Relaxed structures from a DFT study of O3 adsorbed on bare TiN(111), ending in Ti

They can include metastable forms and reference structures, such as a clean host or a free molecule. Learned potentials proposed many of the starting structures, and made any amorphous part.

A slab (N36O15Ti48, net moment 3.3 μB), relaxed in r2SCAN+rVV10 with the first 48 atoms held:
99
Lattice="10.3475 0 0 -5.1737 8.9612 0 0 0 25" pbc="T T F"
O 1.725 0 5
O 6.898 0 5
O -0.862 1.494 5
O 4.311 1.494 5
O 1.725 2.987 5
O 6.898 2.987 5
O -0.862 4.481 5
O 4.311 4.481 5
O -3.449 5.974 5
O 1.725 5.974 5
O -0.862 7.468 5
O 4.311 7.468 5
Ti 3.449 0 5.95
Ti 8.623 0 5.95
Ti 0.862 1.494 5.95
Ti 6.036 1.494 5.95
Ti -1.725 2.987 5.95
Ti 3.449 2.987 5.95
Ti 0.862 4.481 5.95
Ti 6.036 4.481 5.95
Ti -1.725 5.974 5.95
Ti 3.449 5.974 5.95
Ti -4.311 7.468 5.95
Ti 0.862 7.468 5.95
N 0 0 7.17
N 5.174 0 7.17
N 2.587 1.494 7.17
N 7.761 1.494 7.17
N 0 2.987 7.17
N 5.174 2.987 7.17
N -2.587 4.481 7.17
N 2.587 4.481 7.17
N 0 5.974 7.17
N 5.174 5.974 7.17
N -2.587 7.468 7.17
N 2.587 7.468 7.17
Ti 1.725 0 8.389
Ti 6.898 0 8.389
Ti -0.862 1.494 8.389
Ti 4.311 1.494 8.389
Ti 1.725 2.987 8.389
Ti 6.898 2.987 8.389
Ti -0.862 4.481 8.389
Ti 4.311 4.481 8.389
Ti -3.449 5.974 8.389
Ti 1.725 5.974 8.389
Ti -0.862 7.468 8.389
Ti 4.311 7.468 8.389
N 3.453 0.006 9.624
N 8.618 0.001 9.623
N 0.866 1.496 9.622
N 6.03 1.495 9.623
N 3.453 2.983 9.623
N 8.619 2.99 9.621
N 0.865 4.478 9.622
N 6.036 4.48 9.622
N -1.721 5.98 9.623
N 3.453 5.973 9.621
N -4.309 7.474 9.623
N 0.862 7.472 9.621
Ti 7.748 1.496 10.833
Ti 2.594 4.471 10.833
Ti -2.582 7.478 10.834
Ti 10.336 0.013 10.862
Ti 2.57 1.494 10.866
Ti -0.01 2.979 10.86
Ti 5.181 3.002 10.865
Ti -2.59 4.495 10.863
Ti 0.016 5.971 10.862
Ti 5.187 5.979 10.863
Ti 2.584 7.455 10.86
Ti 0.008 8.946 10.866
N 6.907 0 12.09
N 4.312 1.496 12.066
N 9.479 1.498 12.063
N 1.72 2.995 12.09
N 6.907 2.993 12.091
N -0.861 4.483 12.072
N 4.311 4.491 12.091
N -3.446 5.983 12.065
N 1.73 5.971 12.063
N -0.863 7.46 12.09
N 4.312 7.47 12.072
N -3.457 8.957 12.091
Ti 8.651 0.027 13.167
Ti -1.694 2.971 13.168
Ti 0.871 4.519 13.167
Ti -1.751 5.968 13.169
Ti 3.42 5.992 13.168
Ti 6.043 7.441 13.169
Ti 3.481 0.056 13.324
Ti 0.952 1.504 13.272
Ti 5.987 1.501 13.321
Ti 3.479 2.948 13.324
Ti 5.994 4.409 13.27
Ti 0.825 7.55 13.273
O 2.571 1.493 14.322
O 5.182 3.003 14.323
O 0.006 8.948 14.321

A slab (N36O15Ti48, net moment 4.8 μB), relaxed in r2SCAN+rVV10 with the first 48 atoms held:
99
Lattice="10.3475 0 0 -5.1737 8.9612 0 0 0 25" pbc="T T F"
O 1.725 0 5
O 6.898 0 5
O -0.862 1.494 5
O 4.311 1.494 5
O 1.725 2.987 5
O 6.898 2.987 5
O -0.862 4.481 5
O 4.311 4.481 5
O -3.449 5.974 5
O 1.725 5.974 5
O -0.862 7.468 5
O 4.311 7.468 5
Ti 3.449 0 5.95
Ti 8.623 0 5.95
Ti 0.862 1.494 5.95
Ti 6.036 1.494 5.95
Ti -1.725 2.987 5.95
Ti 3.449 2.987 5.95
Ti 0.862 4.481 5.95
Ti 6.036 4.481 5.95
Ti -1.725 5.974 5.95
Ti 3.449 5.974 5.95
Ti -4.311 7.468 5.95
Ti 0.862 7.468 5.95
N 0 0 7.17
N 5.174 0 7.17
N 2.587 1.494 7.17
N 7.761 1.494 7.17
N 0 2.987 7.17
N 5.174 2.987 7.17
N -2.587 4.481 7.17
N 2.587 4.481 7.17
N 0 5.974 7.17
N 5.174 5.974 7.17
N -2.587 7.468 7.17
N 2.587 7.468 7.17
Ti 1.725 0 8.389
Ti 6.898 0 8.389
Ti -0.862 1.494 8.389
Ti 4.311 1.494 8.389
Ti 1.725 2.987 8.389
Ti 6.898 2.987 8.389
Ti -0.862 4.481 8.389
Ti 4.311 4.481 8.389
Ti -3.449 5.974 8.389
Ti 1.725 5.974 8.389
Ti -0.862 7.468 8.389
Ti 4.311 7.468 8.389
N 3.451 0.001 9.621
N 8.613 0 9.62
N 0.856 1.491 9.623
N 6.028 1.496 9.619
N 3.451 2.988 9.627
N 8.618 2.991 9.623
N 0.87 4.476 9.628
N 6.043 4.49 9.627
N -1.718 5.983 9.626
N 3.455 5.97 9.625
N -4.306 7.476 9.628
N 0.862 7.468 9.626
Ti 2.567 1.503 10.835
Ti -0.017 2.972 10.847
Ti 5.133 8.954 10.847
Ti 7.739 1.497 10.859
Ti 5.171 3.01 10.867
Ti -2.563 4.502 10.866
Ti 2.608 4.468 10.879
Ti 0.004 5.961 10.86
Ti 5.18 5.995 10.859
Ti 2.583 7.447 10.858
Ti -2.578 7.474 10.867
Ti -0.003 8.957 10.863
N 4.302 1.495 12.004
N 9.452 1.496 12.046
N 1.735 0.012 12.083
N 1.732 2.987 12.097
N 6.907 2.997 12.063
N -0.859 4.484 12.083
N 4.312 4.463 12.094
N -3.435 5.983 12.091
N 1.742 5.958 12.081
N -0.859 7.492 12.098
N 4.306 7.465 12.082
N 1.741 8.956 12.064
Ti 8.661 0.007 13.173
Ti 0.885 1.504 13.23
Ti -1.712 3.001 13.184
Ti 0.841 4.502 13.174
Ti 6.033 4.476 13.161
Ti 3.494 5.945 13.192
Ti 0.898 7.464 13.175
Ti 6.032 1.479 13.254
Ti -1.711 6.093 13.273
Ti -4.226 7.484 13.26
Ti 3.489 2.826 13.36
Ti 3.549 0.073 13.486
O -2.61 7.5 14.311
O 2.304 1.526 14.363
O 4.673 1.414 14.476

A slab (N36O15Ti48), relaxed in rev-vdW-DF2 with the first 48 atoms held:
99
Lattice="10.362 0 0 -5.181 8.9737 0 0 0 25.035" pbc="T T F"
O 1.727 0 5.007
O 6.908 0 5.007
O -0.863 1.496 5.007
O 4.317 1.496 5.007
O 1.727 2.991 5.007
O 6.908 2.991 5.007
O -0.863 4.487 5.007
O 4.317 4.487 5.007
O -3.454 5.982 5.007
O 1.727 5.982 5.007
O -0.863 7.479 5.007
O 4.317 7.479 5.007
Ti 3.454 0 5.958
Ti 8.635 0 5.958
Ti 0.863 1.496 5.958
Ti 6.045 1.496 5.958
Ti -1.727 2.991 5.958
Ti 3.454 2.991 5.958
Ti 0.863 4.487 5.958
Ti 6.045 4.487 5.958
Ti -1.727 5.982 5.958
Ti 3.454 5.982 5.958
Ti -4.317 7.479 5.958
Ti 0.863 7.479 5.958
N 0 0 7.18
N 5.181 0 7.18
N 2.591 1.496 7.18
N 7.772 1.496 7.18
N 0 2.991 7.18
N 5.181 2.991 7.18
N -2.591 4.487 7.18
N 2.591 4.487 7.18
N 0 5.982 7.18
N 5.181 5.982 7.18
N -2.591 7.479 7.18
N 2.591 7.479 7.18
Ti 1.727 0 8.401
Ti 6.908 0 8.401
Ti -0.863 1.496 8.401
Ti 4.317 1.496 8.401
Ti 1.727 2.991 8.401
Ti 6.908 2.991 8.401
Ti -0.863 4.487 8.401
Ti 4.317 4.487 8.401
Ti -3.454 5.982 8.401
Ti 1.727 5.982 8.401
Ti -0.863 7.479 8.401
Ti 4.317 7.479 8.401
N 3.457 0.006 9.638
N 8.631 0.002 9.635
N 0.868 1.498 9.636
N 6.04 1.497 9.638
N 3.457 2.988 9.638
N 8.632 2.994 9.635
N 0.866 4.484 9.635
N 6.043 4.485 9.637
N -1.724 5.988 9.636
N 3.458 5.982 9.634
N -4.315 7.484 9.636
N 0.863 7.483 9.636
Ti 7.761 1.497 10.846
Ti 2.596 4.479 10.846
Ti -2.587 7.487 10.848
Ti 10.35 0.013 10.874
Ti 2.578 1.495 10.882
Ti -0.011 2.983 10.874
Ti 5.187 3.003 10.882
Ti -2.593 4.502 10.876
Ti 0.016 5.979 10.874
Ti 5.194 5.988 10.876
Ti 2.588 7.465 10.873
Ti 0.006 8.962 10.883
N 6.922 0.001 12.112
N 4.318 1.497 12.082
N 9.491 1.5 12.094
N 1.721 3.005 12.112
N 6.921 2.995 12.113
N -0.863 4.489 12.092
N 4.313 4.499 12.113
N -3.45 5.991 12.096
N 1.733 5.978 12.094
N -0.868 7.467 12.11
N 4.318 7.48 12.093
N -3.462 8.965 12.111
Ti 8.664 0.018 13.174
Ti -1.697 2.983 13.176
Ti 0.864 4.522 13.174
Ti -1.748 5.971 13.176
Ti 3.431 6.004 13.175
Ti 6.044 7.454 13.177
Ti 3.493 0.069 13.333
Ti 0.961 1.503 13.281
Ti 5.974 1.5 13.326
Ti 3.492 2.933 13.329
Ti 5.998 4.407 13.281
Ti 0.821 7.565 13.283
O 2.56 1.492 14.36
O 5.196 3.018 14.361
O 0.012 8.947 14.359

A slab (N36O15Ti48), relaxed in vdW-DF2 with the first 48 atoms held:
99
Lattice="10.6041 0 0 -5.3021 9.1834 0 0 0 25.62" pbc="T T F"
O 1.768 0 5.124
O 7.069 0 5.124
O -0.883 1.531 5.124
O 4.418 1.531 5.124
O 1.768 3.061 5.124
O 7.069 3.061 5.124
O -0.883 4.592 5.124
O 4.418 4.592 5.124
O -3.535 6.122 5.124
O 1.768 6.122 5.124
O -0.883 7.653 5.124
O 4.418 7.653 5.124
Ti 3.534 0 6.098
Ti 8.837 0 6.098
Ti 0.883 1.531 6.098
Ti 6.186 1.531 6.098
Ti -1.768 3.061 6.098
Ti 3.534 3.061 6.098
Ti 0.883 4.592 6.098
Ti 6.186 4.592 6.098
Ti -1.768 6.122 6.098
Ti 3.534 6.122 6.098
Ti -4.418 7.653 6.098
Ti 0.883 7.653 6.098
N 0 0 7.348
N 5.302 0 7.348
N 2.651 1.531 7.348
N 7.953 1.531 7.348
N 0 3.061 7.348
N 5.302 3.061 7.348
N -2.651 4.592 7.348
N 2.651 4.592 7.348
N 0 6.122 7.348
N 5.302 6.122 7.348
N -2.651 7.653 7.348
N 2.651 7.653 7.348
Ti 1.768 0 8.597
Ti 7.069 0 8.597
Ti -0.883 1.531 8.597
Ti 4.418 1.531 8.597
Ti 1.768 3.061 8.597
Ti 7.069 3.061 8.597
Ti -0.883 4.592 8.597
Ti 4.418 4.592 8.597
Ti -3.535 6.122 8.597
Ti 1.768 6.122 8.597
Ti -0.883 7.653 8.597
Ti 4.418 7.653 8.597
N 3.538 0.006 9.862
N 8.831 0.002 9.857
N 0.888 1.532 9.859
N 6.18 1.531 9.862
N 3.538 3.056 9.862
N 8.832 3.063 9.857
N 0.887 4.588 9.857
N 6.184 4.589 9.86
N -1.764 6.128 9.858
N 3.538 6.12 9.857
N -4.415 7.659 9.858
N 0.883 7.658 9.859
Ti 10.59 0.014 11.124
Ti 2.635 1.53 11.137
Ti 7.939 1.532 11.089
Ti -0.013 3.05 11.124
Ti 5.309 3.076 11.137
Ti -2.655 4.609 11.126
Ti 2.658 4.58 11.09
Ti 0.018 6.118 11.124
Ti 5.318 6.128 11.126
Ti 2.647 7.636 11.123
Ti -2.645 7.665 11.09
Ti 0.007 9.168 11.138
N 4.418 1.531 12.363
N 9.711 1.534 12.373
N 1.76 3.072 12.394
N 7.081 3.066 12.396
N -0.883 4.593 12.376
N 4.415 4.604 12.395
N -3.53 6.132 12.374
N 1.773 6.115 12.373
N -0.887 7.641 12.392
N 4.419 7.654 12.376
N -3.544 9.175 12.393
N 1.78 9.182 12.394
Ti 8.864 0.021 13.475
Ti -1.738 3.049 13.477
Ti 0.888 4.627 13.475
Ti -1.792 6.113 13.476
Ti 3.509 6.141 13.477
Ti 6.188 7.626 13.477
Ti 0.974 1.537 13.602
Ti 6.142 4.518 13.601
Ti 0.843 7.734 13.604
Ti 3.57 0.062 13.666
Ti 6.125 1.536 13.661
Ti 3.569 3.011 13.663
O 2.616 1.528 14.675
O 5.319 3.092 14.676
O 0.014 9.153 14.674
